Relaxed structures from a DFT study of interstitial H in amorphous In-Ga oxide (In:Ga = 1:1)

They can include metastable forms and reference structures, such as a clean host or a free molecule. Learned potentials proposed many of the starting structures, and made any amorphous part.

A periodic cell (Ga36HIn36O108, charge -1), relaxed in r2SCAN:
181
Lattice="13.1988 0 0 0 13.1988 0 0 0 13.1988" pbc="T T T"
O 6.265 3.492 0.077
Ga 7.467 12.23 0.111
In 12.362 9.65 0.181
In 6.988 7.531 0.273
In 4.868 10.043 0.264
Ga 10.493 12.882 0.336
Ga 6.087 1.67 0.539
Ga 5.034 4.76 0.536
O 0.618 3.968 0.568
O 2.405 6.21 0.65
O 9.026 6.962 0.654
O 3.011 9.062 0.678
O 11.869 11.725 0.769
In 12.177 5.167 0.945
O 11.299 3.212 0.998
O 1.546 11.88 1.024
O 13.114 1.165 1.291
In 9.213 2.76 1.314
O 6.555 9.23 1.382
O 5.857 6.107 1.544
O 9.721 0.747 1.592
O 11.975 7.148 1.616
O 4.039 11.175 1.722
Ga 0 12.591 1.696
O 4.864 0.952 1.767
O 0.543 9.434 1.788
O 3.897 4.021 1.862
Ga 10.176 7.656 1.911
O 10.597 9.432 1.883
Ga 2.309 10.325 1.893
O 7.096 12.185 1.908
O 7.319 2.039 2.124
Ga 12.483 2.589 2.392
Ga 4.09 2.326 2.67
In 2.8 5.813 2.651
Ga 13.155 8.022 2.829
O 8.645 4.162 2.858
In 5.241 12.269 2.931
O 11.691 4.807 3.007
Ga 6.959 9.307 3.131
In 8.3 0.289 3.173
O 2.525 1.745 3.434
Ga 5.875 6.296 3.411
H 12.312 5.322 3.545
O 0.961 6.612 3.469
O 12.899 12.333 3.476
O 9.867 6.918 3.59
O 4.188 7.058 3.627
O 11.425 1.845 3.724
Ga 7.09 3.203 3.666
In 10.624 10.355 3.719
Ga 1.233 3.072 3.76
Ga 9.926 5.073 3.764
O 2.385 10.155 3.757
O 9.947 12.329 3.816
O 7.051 7.61 3.851
O 5.259 2.568 4.084
O 5.655 10.189 4.077
O 2.458 4.446 4.243
O 12.487 9 4.246
O 8.555 9.741 4.156
Ga 11.453 0.071 4.283
O 6.274 4.846 4.521
O 6.985 12.53 4.635
O 8.093 1.935 4.652
In 3.982 8.973 4.706
In 0.611 10.818 4.699
O 4.248 12.877 4.67
In 8.735 7.741 5.215
In 2.525 0.741 5.287
O 10.556 4.311 5.268
O 0.818 2.274 5.501
In 4.267 3.733 5.506
In 1.4 6.18 5.538
O 11.645 10.972 5.518
In 11.918 2.7 5.656
In 7.497 10.758 5.731
O 2.513 7.984 5.766
Ga 5.637 13.046 5.821
O 1.333 12.435 5.906
O 11.491 0.568 6.039
O 8.49 5.884 6.029
O 13.18 4.671 6.302
Ga 7.739 1.884 6.445
O 10.27 8.271 6.533
In 12.154 9.027 6.48
Ga 6.856 5.257 6.583
O 5.975 1.373 6.739
O 3.259 2.176 6.667
O 2.876 5.03 6.69
O 5.477 6.746 6.654
O 4.932 9.539 6.654
O 0.819 10.069 6.727
Ga 9.622 4.437 6.825
O 7.634 8.87 6.841
O 8 3.583 7.001
O 0.212 7.366 7.023
O 5.402 4.244 7.191
O 9.053 11.289 7.168
O 6.281 11.804 7.183
In 11.024 12.119 7.207
In 1.533 3.364 7.268
Ga 1.911 8.673 7.413
O 3.698 12.581 7.423
O 10.936 3.061 7.465
Ga 5.997 8.279 7.501
Ga 1.84 11.662 7.493
O 8.726 0.869 7.618
Ga 4.077 6.018 7.688
Ga 4.654 10.975 7.845
In 12.319 5.759 7.943
O 2.914 10.233 8.148
O 10.27 5.461 8.245
In 9.392 9.325 8.166
In 4.492 1.192 8.292
O 2.95 7.378 8.349
O 11.471 10.209 8.258
Ga 10.163 1.761 8.431
O 7.18 5.576 8.549
In 7.827 12.382 8.661
O 0.95 4.807 8.821
O 11.252 0.311 8.862
O 1.045 2.144 9.02
O 0.924 12.126 9.048
Ga 5.852 4.213 9.08
Ga 8.786 6.129 9.159
O 4.456 2.954 9.316
O 5.879 8.186 9.333
O 4.517 5.522 9.443
O 1.108 9.001 9.41
O 6.228 0.346 9.631
O 9.328 7.81 9.615
In 1.529 6.827 9.718
O 8.234 10.474 9.673
O 4.95 10.814 9.733
O 12.542 6.872 9.752
Ga 1.452 0.536 9.858
In 12.82 10.452 9.89
O 3.3 0.594 10.027
O 9.528 2.463 10.006
Ga 0.738 3.636 10.23
In 2.898 9.821 10.27
O 8.862 13.015 10.411
O 6.808 3.42 10.498
Ga 10.701 13.152 10.589
In 6.576 9.648 10.674
In 7.714 1.532 10.792
In 4.934 6.927 10.837
O 11.189 11.399 10.812
O 8.912 5.452 10.921
O 12.328 3.21 11.033
In 4.821 12.631 11.061
In 3.869 2.62 11.24
O 2.932 7.799 11.185
In 10.394 3.894 11.252
O 1.049 5.506 11.366
Ga 12.692 6.651 11.543
In 9.532 10.331 11.451
O 0.892 0.289 11.632
O 1.817 2.964 11.619
In 9.639 7.279 11.798
O 0.518 10.488 11.822
O 3.215 11.288 11.77
Ga 7.402 4.415 11.943
O 8.103 8.806 11.97
O 11.002 8.861 11.978
O 6.387 5.97 12.11
O 5.413 8.535 12.122
O 11.132 0.804 12.17
O 4.873 1.185 12.267
O 3.852 4.559 12.278
O 11.28 5.73 12.27
O 6.176 11.342 12.26
Ga 1.542 11.902 12.366
In 13.027 1.971 12.591
O 8.869 3.457 12.601
O 0.327 7.87 12.603
O 7.451 0.812 12.781
Ga 2.019 4.644 12.757
Ga 2.129 7.799 12.934
O 9.176 11.661 13.011

A periodic cell (Ga36HIn36O108, charge -1), relaxed in HSE06:
181
Lattice="13.1988 0 0 0 13.1988 0 0 0 13.1988" pbc="T T T"
O 6.252 3.492 0.076
Ga 7.442 12.242 0.104
In 12.371 9.652 0.169
In 7.001 7.521 0.27
In 4.899 10.013 0.291
Ga 10.471 12.877 0.34
Ga 6.066 1.675 0.541
O 0.61 3.971 0.562
Ga 5.024 4.75 0.558
O 9.03 6.973 0.65
O 2.412 6.209 0.658
O 3.022 9.065 0.659
O 11.838 11.716 0.78
O 11.289 3.21 1.027
In 12.171 5.151 0.952
O 1.515 11.871 0.996
O 13.105 1.156 1.275
In 9.206 2.758 1.33
O 6.569 9.206 1.392
O 5.871 6.101 1.542
O 9.684 0.743 1.583
O 11.975 7.131 1.626
O 4.015 11.208 1.654
Ga 13.179 12.582 1.684
O 4.85 0.978 1.78
O 0.543 9.419 1.762
O 3.892 4.035 1.889
Ga 10.18 7.646 1.915
O 10.594 9.418 1.915
Ga 2.303 10.328 1.86
O 7.056 12.211 1.9
O 7.309 2.05 2.13
Ga 12.482 2.57 2.393
Ga 4.083 2.343 2.695
In 2.792 5.816 2.661
Ga 13.153 8.025 2.823
O 8.67 4.137 2.879
In 5.197 12.258 2.91
O 11.703 4.82 3.013
In 8.274 0.28 3.17
Ga 6.927 9.313 3.156
Ga 5.883 6.296 3.411
O 2.523 1.762 3.467
H 12.328 5.331 3.542
O 0.971 6.631 3.479
O 12.891 12.32 3.465
O 9.842 6.905 3.587
O 4.19 7.047 3.618
O 11.437 1.816 3.731
Ga 7.094 3.206 3.677
O 2.373 10.157 3.724
In 10.611 10.355 3.721
Ga 1.221 3.079 3.784
Ga 9.947 5.066 3.766
O 9.933 12.324 3.804
O 7.029 7.625 3.883
O 5.56 10.189 3.989
O 5.243 2.615 4.102
O 12.501 9.017 4.236
O 8.533 9.747 4.167
Ga 11.446 0.044 4.286
O 2.441 4.458 4.255
O 6.317 4.858 4.516
O 8.057 1.904 4.653
In 3.959 8.97 4.682
In 0.619 10.824 4.68
O 7.001 12.487 4.652
O 4.268 12.904 4.654
In 8.73 7.74 5.217
In 2.544 0.751 5.296
O 10.573 4.302 5.269
O 0.797 2.296 5.526
In 4.255 3.732 5.538
In 1.407 6.184 5.544
O 11.639 10.983 5.503
In 11.899 2.666 5.66
O 2.518 7.98 5.765
In 7.599 10.792 5.769
Ga 5.645 13.008 5.824
O 1.371 12.429 5.879
O 11.489 0.543 6.038
O 8.507 5.907 6.067
O -0.001 4.71 6.324
Ga 7.721 1.88 6.449
O 10.264 8.331 6.503
In 12.159 9.042 6.454
Ga 6.872 5.252 6.588
O 4.934 9.536 6.634
O 5.967 1.342 6.74
O 3.242 2.18 6.681
O 2.887 5.03 6.701
O 5.497 6.739 6.685
O 0.829 10.076 6.701
Ga 9.637 4.436 6.821
O 7.649 8.896 6.848
O 8.01 3.587 6.958
O 0.209 7.396 7.018
O 5.416 4.238 7.194
O 9.087 11.306 7.214
O 6.307 11.781 7.19
In 11.055 12.111 7.22
In 1.516 3.382 7.272
Ga 1.904 8.673 7.405
O 3.728 12.575 7.406
O 10.906 3.029 7.451
Ga 6.009 8.295 7.485
Ga 1.852 11.657 7.473
O 8.69 0.881 7.646
Ga 4.085 6.023 7.698
Ga 4.665 10.963 7.833
In 12.346 5.789 7.953
O 2.919 10.232 8.128
O 10.306 5.459 8.232
In 9.412 9.326 8.177
O 11.5 10.208 8.242
In 4.499 1.192 8.291
O 2.934 7.369 8.345
Ga 10.138 1.754 8.448
O 7.213 5.548 8.557
In 7.823 12.379 8.682
O 0.947 4.81 8.838
O 11.229 0.305 8.866
O 1.034 2.155 9.015
O 0.921 12.142 9.011
Ga 5.869 4.215 9.088
Ga 8.819 6.118 9.154
O 4.498 2.937 9.339
O 5.888 8.201 9.323
O 4.54 5.53 9.448
O 1.126 9.021 9.416
O 6.219 0.33 9.646
O 9.353 7.803 9.601
In 1.541 6.841 9.735
O 8.238 10.471 9.686
O 4.947 10.803 9.726
Ga 1.452 0.543 9.835
O 12.574 6.88 9.765
In 12.831 10.464 9.873
O 3.296 0.598 10.001
O 9.53 2.458 10.031
Ga 0.729 3.633 10.234
In 2.925 9.814 10.241
O 8.85 13.028 10.409
O 6.836 3.421 10.504
Ga 10.686 13.128 10.591
In 6.579 9.653 10.672
In 7.697 1.526 10.785
In 4.968 6.942 10.822
O 11.155 11.367 10.765
O 8.947 5.456 10.918
O 12.324 3.216 11.06
In 4.798 12.628 11.06
In 3.857 2.615 11.243
O 2.958 7.803 11.177
In 10.389 3.886 11.274
O 1.068 5.516 11.371
In 9.526 10.314 11.472
O 0.889 0.297 11.605
O 1.813 2.964 11.61
Ga 12.71 6.641 11.556
O 3.169 11.303 11.703
In 9.646 7.272 11.802
O 0.459 10.519 11.816
Ga 7.399 4.412 11.957
O 8.104 8.79 11.952
O 10.981 8.858 12.022
O 6.404 5.978 12.099
O 5.43 8.537 12.119
O 11.138 0.769 12.168
O 4.843 1.176 12.267
O 3.844 4.525 12.308
O 11.299 5.729 12.279
O 6.152 11.34 12.264
Ga 1.522 11.905 12.339
In 13.031 1.953 12.58
O 8.878 3.499 12.639
O 0.348 7.88 12.585
O 7.419 0.819 12.769
Ga 2.016 4.642 12.764
Ga 2.145 7.79 12.927
O 9.148 11.669 12.998

A periodic cell (Ga36In36O108), relaxed in r2SCAN:
180
Lattice="13.1988 0 0 0 13.1988 0 0 0 13.1988" pbc="T T T"
Ga 7.482 12.243 0.141
O 11.857 3.23 0.179
O 6.416 3.476 0.238
In 12.383 9.674 0.206
In 6.997 7.505 0.29
In 4.894 10.046 0.266
Ga 10.548 13 0.405
O 2.879 6.307 0.525
Ga 6.044 1.635 0.554
Ga 5.093 4.726 0.596
O 9.018 6.9 0.614
O 2.993 9.163 0.622
O 11.855 11.751 0.833
O 1.574 11.878 0.99
In 12.251 5.099 1.091
O 13.029 1.145 1.212
O 1.067 4.538 1.272
In 8.737 3.107 1.375
O 6.576 9.223 1.381
O 10.127 1.255 1.63
O 5.912 6.093 1.569
O 4.076 11.199 1.715
Ga 0.051 12.609 1.68
O 4.827 0.936 1.791
O 11.955 6.991 1.847
Ga 11.686 2.348 1.862
Ga 10.159 7.542 1.896
O 10.604 9.319 1.855
O 0.511 9.485 1.858
Ga 2.337 10.346 1.89
O 7.153 12.202 1.944
O 3.983 4.01 1.969
O 10.582 4.13 2.158
O 7.284 1.89 2.253
In 2.605 5.71 2.548
Ga 4.013 2.291 2.687
Ga 13.114 8.056 2.885
O 8.064 4.327 2.998
In 5.271 12.256 2.951
Ga 6.921 9.236 3.134
In 8.321 0.292 3.264
O 2.414 1.669 3.387
Ga 5.786 6.217 3.436
O 10.081 12.348 3.419
O 12.571 2.767 3.459
O 1.016 6.761 3.525
O 13.098 12.369 3.483
Ga 9.693 4.955 3.612
O 9.763 6.806 3.551
O 4.083 6.947 3.614
O 2.468 10.114 3.735
In 10.503 10.265 3.668
Ga 6.889 3.111 3.821
Ga 1.161 2.934 3.863
O 6.935 7.568 3.924
O 5.643 10.156 4.083
O 5.137 2.451 4.167
O 2.247 4.391 4.221
O 8.496 9.705 4.163
O 12.417 9.116 4.277
Ga 11.574 12.839 4.412
O 8.07 1.928 4.73
O 6.016 4.81 4.682
In 3.994 8.846 4.689
In 0.723 10.754 4.653
O 7.023 12.487 4.656
O 4.292 12.875 4.701
O 10.476 4.239 5.081
In 8.692 7.685 5.2
In 2.571 0.723 5.327
O 11.525 11.217 5.437
In 4.245 3.795 5.534
In 1.367 6.168 5.521
O 0.844 2.203 5.619
In 11.961 2.803 5.602
O 11.28 0.758 5.771
O 2.491 7.983 5.795
In 7.287 10.629 5.762
Ga 5.706 13.123 5.807
O 1.342 12.404 5.865
O 8.414 5.835 5.989
O 13.175 4.639 6.357
O 10.226 8.4 6.42
Ga 7.805 1.896 6.544
In 12.131 9.045 6.491
O 5.032 9.571 6.632
O 3.303 2.187 6.672
Ga 9.631 4.472 6.714
O 2.867 5.042 6.669
Ga 6.817 5.244 6.689
O 5.442 6.734 6.721
O 0.773 10.061 6.69
O 6.031 1.398 6.798
O 7.63 8.801 6.884
O 0.171 7.361 7.032
O 8.038 3.598 7.076
O 8.956 11.288 7.145
O 6.244 11.864 7.192
In 10.84 12.249 7.206
In 1.573 3.36 7.312
O 5.371 4.222 7.301
O 10.927 3.115 7.407
Ga 1.861 8.649 7.422
Ga 1.834 11.649 7.461
O 3.64 12.613 7.459
Ga 5.982 8.257 7.552
O 8.828 0.861 7.666
Ga 4.046 6.002 7.737
Ga 4.641 11.007 7.815
In 12.35 5.733 8.014
O 10.278 5.566 8.091
O 2.92 10.213 8.074
In 9.376 9.335 8.162
O 11.444 10.275 8.184
In 4.508 1.217 8.315
O 2.936 7.381 8.366
Ga 10.195 1.894 8.505
O 7.175 5.585 8.624
In 7.798 12.382 8.678
O 11.272 0.37 8.818
O 1.035 4.83 8.868
O 0.915 12.111 9.002
O 1.238 2.171 9.088
Ga 5.796 4.2 9.166
Ga 8.837 6.089 9.16
O 4.405 2.937 9.407
O 5.852 8.191 9.374
O 1.105 9.013 9.377
O 4.464 5.519 9.508
O 9.354 7.797 9.603
O 6.247 0.366 9.653
O 8.256 10.481 9.696
O 4.97 10.807 9.7
Ga 1.511 0.483 9.797
In 1.556 6.815 9.768
O 12.595 6.836 9.845
In 12.809 10.449 9.851
O 3.34 0.556 10.068
O 9.573 2.488 10.109
In 2.953 9.794 10.196
Ga 0.811 3.671 10.296
O 8.848 13.005 10.426
O 6.803 3.407 10.538
Ga 10.679 13.13 10.532
O 12.344 3.076 10.71
In 6.615 9.635 10.686
O 11.165 11.381 10.738
In 7.752 1.546 10.844
O 9.021 5.422 10.921
In 4.95 6.93 10.868
In 4.863 12.593 11.053
O 2.943 7.825 11.158
In 3.771 2.505 11.302
In 10.585 3.823 11.482
O 1.09 5.447 11.478
In 9.547 10.367 11.532
O 0.95 0.181 11.555
Ga 12.751 6.634 11.649
O 3.247 11.235 11.727
O 1.715 2.953 11.845
In 9.688 7.282 11.782
O 0.481 10.456 11.813
Ga 7.494 4.472 11.865
O 8.144 8.826 11.994
O 11.028 8.883 12.013
O 11.138 0.747 12.108
O 6.404 5.948 12.113
O 5.445 8.53 12.14
O 4.905 1.131 12.287
O 6.224 11.341 12.27
Ga 1.585 11.812 12.336
In 13.046 1.786 12.371
O 3.907 4.349 12.372
O 11.337 5.764 12.38
O 8.883 3.467 12.605
O 0.38 7.817 12.757
O 7.498 0.84 12.855
Ga 2.118 4.684 12.906
Ga 2.212 7.814 12.932
O 9.234 11.769 13.1
